Relaxed crystal structures

La11Ni4Zn9 (Cmmm), relaxed in r2SCAN+rVV10:
{"group": "Cmmm", "cell": {"a": 14.191, "b": 21.402, "c": 3.713}, "sites": [["La", "2a", 0, 0, 0], ["La", "4g", 0.3067, 0, 0], ["La", "4i", 0, 0.1673, 0], ["La", "4i", 0, 0.3751, 0], ["La", "8p", 0.2392, 0.1723, 0], ["Ni", "8q", 0.1553, 0.3955, 0.5], ["Zn", "2c", 0.5, 0, 0.5], ["Zn", "8q", 0.0981, 0.2705, 0.5], ["Zn", "8q", 0.1504, 0.0682, 0.5]]}

La3Ir2Zn3 (Cmcm), relaxed in r2SCAN+rVV10:
{"group": "Cmcm", "cell": {"a": 4.115, "b": 10.611, "c": 16.366}, "sites": [["La", "4c", 0, 0.1613, 0.25], ["La", "8f", 0, 0.4377, 0.1029], ["Ir", "8f", 0, 0.2706, 0.6166], ["Zn", "4c", 0, 0.8661, 0.25], ["Zn", "8f", 0, 0.1601, 0.0322]]}

La5ZnTe4 (I4/m), relaxed in r2SCAN+rVV10:
{"group": "I4/m", "cell": {"a": 10.152, "c": 6.431}, "sites": [["La", "2a", 0, 0, 0], ["La", "8h", 0.2103, 0.4018, 0], ["Zn", "2b", 0, 0, 0.5], ["Te", "8h", 0.0951, 0.6968, 0]]}

La5ZnI4 (I4/m), relaxed in r2SCAN+rVV10:
{"group": "I4/m", "cell": {"a": 10.227, "c": 6.354}, "sites": [["La", "2a", 0, 0, 0], ["La", "8h", 0.2319, 0.391, 0], ["Zn", "2b", 0, 0, 0.5], ["I", "8h", 0.0851, 0.6835, 0]]}

La2Rh2Zn (C2/c), relaxed in r2SCAN+rVV10:
{"group": "C2/c", "cell": {"a": 10.16, "b": 5.539, "c": 8.121, "beta": 108.71}, "sites": [["La", "8f", 0.1472, 0.1507, 0.15], ["Rh", "8f", 0.1308, 0.3538, 0.5229], ["Zn", "4e", 0, 0.6272, 0.25]]}
